Relaxed structures: P63mc InN(0001)A on Pmn21 Cu2ZnSiS4(010)

8 cells of InN(0001)A on 2 of Cu2ZnSiS4(010), with [11-20] along [100]; the film is strained by +2.9% and −0.5% in the plane and −0.9% along its normal. The learned potential PET-MAD placed the film on the substrate, for up to three pairs of terminations. DFT then relaxed up to 6 Å on each side of the interface, with the rest of the substrate held and the rest of the film rigid, and the same atoms of each slab alone.

The interface (24 Cu, 64 In, 64 N, 48 S, 12 Si and 12 Zn atoms), relaxed in r2SCAN+rVV10:
224
Lattice="0 7.283 0 -12.1971 0 0 0 0 53.76" pbc="T T F"
S -11.485 1.728 6.865
S -5.386 1.728 6.865
S -11.483 5.562 6.863
S -5.385 5.562 6.863
Cu -9.411 1.819 7.554
Cu -3.312 1.819 7.554
Cu -9.411 5.462 7.557
Cu -3.313 5.462 7.557
Si -12.122 0.003 7.949
S -8.183 0 7.884
Si -6.023 0.003 7.949
S -2.085 0 7.884
Zn -12.063 3.647 8.087
Zn -5.965 3.647 8.087
S -8.345 3.641 8.226
S -2.246 3.641 8.226
S -11.442 0.004 9.998
Zn -9.102 0.002 10.044
S -5.343 0.004 9.998
Zn -3.004 0.002 10.044
Si -9.099 3.643 10.226
Si -3.001 3.643 10.226
S -11.239 3.643 10.268
S -5.14 3.643 10.268
Cu -6.104 1.79 11.183
Cu -0.006 1.79 11.183
S -8.369 1.901 11.245
S -2.27 1.901 11.245
S -8.369 5.387 11.244
S -2.27 5.387 11.244
Cu -6.105 5.499 11.181
Cu -0.006 5.499 11.181
S -11.426 1.729 13.343
S -5.328 1.729 13.343
S -11.426 5.554 13.343
S -5.328 5.554 13.343
Cu -9.166 1.84 13.387
Cu -3.067 1.84 13.387
Cu -9.166 5.443 13.387
Cu -3.067 5.443 13.387
S -8.194 0 14.326
S -2.095 0 14.326
Si -12.152 0 14.389
Si -6.053 0 14.389
Zn -12.16 3.642 14.508
Zn -6.061 3.642 14.508
S -8.395 3.642 14.557
S -2.297 3.642 14.557
S -11.445 0 16.403
S -5.346 0 16.403
Zn -9.11 0 16.452
Zn -3.012 0 16.452
S -11.243 3.642 16.634
Si -9.103 3.642 16.571
S -5.144 3.642 16.634
Si -3.004 3.642 16.571
Cu -6.117 1.802 17.574
Cu -0.018 1.802 17.574
S -8.377 1.912 17.617
S -2.279 1.912 17.617
S -8.377 5.37 17.617
S -2.279 5.37 17.617
Cu -6.117 5.481 17.574
Cu -0.018 5.481 17.574
S -11.41 1.709 19.733
S -5.311 1.82 19.683
S -11.413 5.483 19.715
S -5.331 5.503 19.69
Cu -9.153 1.847 19.779
Cu -3.03 1.93 19.815
Cu -9.15 5.401 19.776
Cu -3.074 5.412 19.768
Si -6.05 0.026 20.595
S -2.053 0 20.617
S -8.203 7.266 20.676
Si -12.106 7.228 20.756
Zn -12.192 3.607 20.91
S -8.325 3.623 20.952
Zn -5.971 3.659 21.078
S -2.319 3.715 21.124
S -5.304 0.058 22.522
Zn -3.031 0.114 22.64
S -11.421 7.047 22.799
Zn -9.015 7.197 22.865
S -11.212 3.537 23.028
Si -9.057 3.553 22.953
Si -2.882 3.619 23.223
S -5.09 3.694 23.302
Cu -0.1 1.675 23.477
S -2.239 1.785 24.022
S -8.354 1.86 24.015
Cu -0.086 5.269 24.03
Cu -6.105 5.799 24.031
Cu -5.899 1.66 24.128
S -8.347 5.246 24.066
N -2.042 4.654 24.34
S -2.874 6.152 24.571
N -6.125 0.1 25.31
In -11.102 5.658 26.333
In -1.933 3.849 26.548
In -4.998 5.826 26.547
In -7.843 0.183 26.616
In -5.031 1.911 26.58
In -1.887 0.131 26.711
In -10.985 1.98 26.78
In -8.008 3.862 26.815
N -9.979 0.14 27.144
N -4.028 3.847 27.104
N -0.894 2.012 27.16
N -10.102 3.859 27.206
N -0.906 5.603 27.306
N -3.898 0.25 27.379
N -7.05 2.075 27.372
N -7.011 5.602 27.4
In -3.969 3.839 29.335
In -10.023 0.153 29.386
In -0.914 2.013 29.427
In -10.074 3.849 29.438
In -3.945 0.208 29.506
In -7.004 2.023 29.512
In -6.983 5.644 29.526
In -0.901 5.631 29.457
N -11.031 1.99 30.037
N -7.989 0.188 30.106
N -1.861 0.192 30.097
N -4.931 2.043 30.103
N -8.023 3.836 30.113
N -1.914 3.812 30.071
N -4.908 5.643 30.104
N -11.032 5.658 30.092
In -7.994 0.189 32.269
In -1.895 0.189 32.269
In -11.043 2.01 32.269
In -4.944 2.01 32.269
In -7.994 3.831 32.269
In -1.895 3.831 32.269
In -11.043 5.651 32.269
In -4.944 5.651 32.269
N -10.056 0.19 32.933
N -3.958 0.19 32.933
N -7.007 2.01 32.933
N -0.909 2.01 32.933
N -10.056 3.831 32.933
N -3.958 3.831 32.933
N -7.007 5.652 32.933
N -0.909 5.652 32.933
In -10.048 0.188 35.105
In -3.949 0.188 35.105
In -6.999 2.009 35.105
In -0.9 2.009 35.105
In -10.048 3.83 35.105
In -3.949 3.83 35.105
In -6.999 5.651 35.105
In -0.9 5.651 35.105
N -7.985 0.188 35.768
N -1.887 0.188 35.768
N -11.035 2.009 35.768
N -4.936 2.009 35.768
N -7.985 3.83 35.768
N -1.887 3.83 35.768
N -11.035 5.651 35.768
N -4.936 5.651 35.768
In -7.994 0.189 37.94
In -1.895 0.189 37.94
In -11.043 2.01 37.94
In -4.944 2.01 37.94
In -7.994 3.831 37.94
In -1.895 3.831 37.94
In -11.043 5.651 37.94
In -4.944 5.651 37.94
N -10.056 0.19 38.604
N -3.958 0.19 38.604
N -7.007 2.01 38.604
N -0.909 2.01 38.604
N -10.056 3.831 38.604
N -3.958 3.831 38.604
N -7.007 5.652 38.604
N -0.909 5.652 38.604
In -10.048 0.188 40.775
In -3.949 0.188 40.775
In -6.999 2.009 40.775
In -0.9 2.009 40.775
In -10.048 3.83 40.775
In -3.949 3.83 40.775
In -6.999 5.651 40.775
In -0.9 5.651 40.775
N -7.985 0.188 41.438
N -1.887 0.188 41.438
N -11.035 2.009 41.438
N -4.936 2.009 41.438
N -7.985 3.83 41.438
N -1.887 3.83 41.438
N -11.035 5.651 41.438
N -4.936 5.651 41.438
In -7.993 0.186 43.588
In -1.921 0.187 43.607
In -11.031 2.028 43.611
In -4.933 1.988 43.611
In -8.02 3.828 43.607
In -1.895 3.828 43.588
In -11.031 5.63 43.611
In -4.932 5.67 43.611
N -3.962 0.187 44.228
N -10.06 3.829 44.228
N -10.04 0.189 44.257
N -7.019 1.992 44.256
N -0.919 2.023 44.259
N -3.942 3.831 44.257
N -0.921 5.634 44.256
N -7.018 5.665 44.259
In -10.254 0.185 46.418
In -3.95 0.186 46.449
In -0.775 1.783 46.409
In -6.88 2.222 46.408
In -10.048 3.828 46.449
In -4.155 3.827 46.418
In -6.874 5.425 46.409
In -0.781 5.864 46.408
N -1.928 0.184 46.999
N -11.005 2.03 46.979
N -4.91 1.983 46.972
N -8.027 3.826 46.999
N -11.009 5.625 46.972
N -4.907 5.672 46.979

The strained slab of P63mc InN(0001)A alone (64 In and 64 N atoms), relaxed in r2SCAN+rVV10:
128
Lattice="0 7.283 0 -12.1971 0 0 0 0 35.84" pbc="T T F"
N -5.989 0.172 7.041
N -12.088 3.813 7.041
In -7.849 0.172 8.2
In -5.061 1.806 8.2
In -11.159 2.179 8.2
In -1.751 3.814 8.201
In -11.16 5.447 8.2
In -5.061 5.821 8.2
N -10.079 0.172 8.667
N -3.98 3.814 8.667
In -1.884 0.172 8.834
In -7.983 3.814 8.833
N -3.932 0.172 9.129
N -7.033 2.002 9.125
N -0.934 1.985 9.125
N -10.031 3.814 9.129
N -7.033 5.626 9.125
N -0.935 5.643 9.125
In -10.057 0.172 10.977
In -3.958 3.814 10.977
In -3.983 0.172 11.274
In -6.995 1.968 11.273
In -0.896 2.018 11.273
In -10.082 3.814 11.274
In -0.896 5.609 11.274
In -6.995 5.66 11.273
N -8.044 0.172 11.846
N -11.017 1.951 11.845
N -4.919 2.035 11.845
N -1.945 3.814 11.847
N -4.918 5.593 11.845
N -11.017 5.677 11.845
N -1.893 0.172 11.867
N -7.991 3.814 11.867
In -8.001 0.172 14.024
In -1.902 0.172 14.024
In -11.05 1.993 14.024
In -4.952 1.993 14.024
In -8.001 3.814 14.024
In -1.902 3.814 14.024
In -11.05 5.634 14.024
In -4.952 5.634 14.024
N -10.064 0.172 14.688
N -3.965 0.172 14.688
N -7.014 1.993 14.688
N -0.916 1.993 14.688
N -10.064 3.814 14.688
N -3.965 3.814 14.688
N -7.014 5.635 14.688
N -0.916 5.635 14.688
In -10.055 0.171 16.859
In -3.956 0.171 16.859
In -7.006 1.992 16.859
In -0.907 1.992 16.859
In -10.055 3.813 16.859
In -3.956 3.813 16.859
In -7.006 5.634 16.859
In -0.907 5.634 16.859
N -7.992 0.171 17.522
N -1.894 0.171 17.522
N -11.042 1.992 17.522
N -4.943 1.992 17.522
N -7.992 3.813 17.522
N -1.894 3.813 17.522
N -11.042 5.634 17.522
N -4.943 5.634 17.522
In -8.001 0.172 19.694
In -1.902 0.172 19.694
In -11.05 1.993 19.694
In -4.952 1.993 19.694
In -8.001 3.814 19.694
In -1.902 3.814 19.694
In -11.05 5.634 19.694
In -4.952 5.634 19.694
N -10.064 0.172 20.358
N -3.965 0.172 20.358
N -7.014 1.993 20.358
N -0.916 1.993 20.358
N -10.064 3.814 20.358
N -3.965 3.814 20.358
N -7.014 5.635 20.358
N -0.916 5.635 20.358
In -10.055 0.171 22.53
In -3.956 0.171 22.53
In -7.006 1.992 22.53
In -0.907 1.992 22.53
In -10.055 3.813 22.53
In -3.956 3.813 22.53
In -7.006 5.634 22.53
In -0.907 5.634 22.53
N -7.992 0.171 23.193
N -1.894 0.171 23.193
N -11.042 1.992 23.193
N -4.943 1.992 23.193
N -7.992 3.813 23.193
N -1.894 3.813 23.193
N -11.042 5.634 23.193
N -4.943 5.634 23.193
In -8 0.169 25.343
In -1.902 3.811 25.343
In -1.928 0.17 25.361
In -11.038 2.011 25.365
In -4.94 1.971 25.366
In -8.027 3.811 25.361
In -11.039 5.613 25.366
In -4.939 5.652 25.365
N -10.047 0.172 26.011
N -3.969 0.17 25.982
N -7.026 1.975 26.011
N -0.926 2.006 26.014
N -10.067 3.812 25.982
N -3.949 3.813 26.011
N -7.025 5.648 26.014
N -0.928 5.616 26.011
In -10.261 0.168 28.172
In -3.957 0.169 28.203
In -0.783 1.766 28.163
In -6.887 2.205 28.162
In -10.055 3.811 28.203
In -4.162 3.81 28.172
In -6.881 5.407 28.163
In -0.788 5.847 28.162
N -11.012 2.013 28.734
N -4.917 1.966 28.727
N -11.016 5.608 28.727
N -4.914 5.654 28.734
N -1.935 0.167 28.753
N -8.034 3.809 28.753
